Relaxed structures from a DFT study of gaseous In(OiPr)2; name: diisopropoxoindium

They can include metastable forms and fragments. An ion may have rearranged or come apart. Learned potentials proposed many of the starting structures.

The neutral form of In(OiPr)2 (6 C, 14 H, 1 In and 2 O atoms, doublet), relaxed in ωB97X-D3(BJ):
23
pbc="F F F"
In 0.09 0.023 -0.05
C -0.913 -1.276 -3.146
C -1.171 -2.063 -1.862
C -0.085 -3.108 -1.608
O -1.335 -1.206 -0.751
H -1.699 -0.519 -3.293
H 0.062 -0.758 -3.087
H -0.892 -1.935 -4.029
H -2.137 -2.594 -1.974
H 0.903 -2.619 -1.526
H -0.284 -3.646 -0.669
H -0.029 -3.842 -2.428
C 1.342 1.31 2.955
C 0.116 1.946 2.301
C 0.49 3.162 1.456
O -0.622 1.001 1.553
H 1.046 0.426 3.541
H 2.064 0.989 2.182
H 1.857 2.017 3.625
H -0.565 2.285 3.107
H -0.408 3.588 0.982
H 0.97 3.946 2.063
H 1.198 2.871 0.659

The cation of In(OiPr)2 (6 C, 14 H, 1 In and 2 O atoms, charge +1, singlet), relaxed in ωB97X-D3(BJ):
23
pbc="F F F"
In -0.45 0.603 -0.236
C 0.599 -1.958 -1.965
C -0.235 -0.858 -2.598
C -1.73 -1.071 -2.425
O 0.139 0.425 -2.035
H 1.673 -1.747 -2.068
H 0.362 -2.051 -0.883
H 0.388 -2.938 -2.419
H 0.008 -0.761 -3.669
H -1.986 -1.164 -1.34
H -2.306 -0.238 -2.855
H -2.075 -2.009 -2.885
C 0.803 0.059 2.71
C -0.07 1.272 2.438
C 0.71 2.453 1.882
O -1.128 0.915 1.514
H 0.2 -0.789 3.063
H 1.336 -0.25 1.783
H 1.578 0.277 3.459
H -0.604 1.572 3.354
H 0.045 3.3 1.653
H 1.492 2.799 2.573
H 1.251 2.158 0.949

The anion of In(OiPr)2 (6 C, 14 H, 1 In and 2 O atoms, charge -1, singlet), relaxed in ωB97X-D3(BJ):
23
pbc="F F F"
In -1.766 1.677 0.233
C 0.025 -0.382 -2.851
C -1.038 -0.548 -1.755
C -1.36 -2.034 -1.532
O -0.62 0.044 -0.574
H -0.285 -0.84 -3.809
H 0.971 -0.849 -2.524
H 0.22 0.689 -3.021
H -1.975 -0.072 -2.143
H -2.147 -2.133 -0.767
H -1.704 -2.532 -2.458
H -0.462 -2.557 -1.161
C 1.744 1.497 1.267
C 0.625 1.335 2.307
C 0.371 -0.152 2.597
O -0.54 1.992 1.919
H 1.924 2.57 1.079
H 2.692 1.04 1.61
H 1.436 1.018 0.324
H 0.99 1.797 3.258
H -0.425 -0.252 3.354
H 1.28 -0.657 2.977
H 0.045 -0.652 1.67
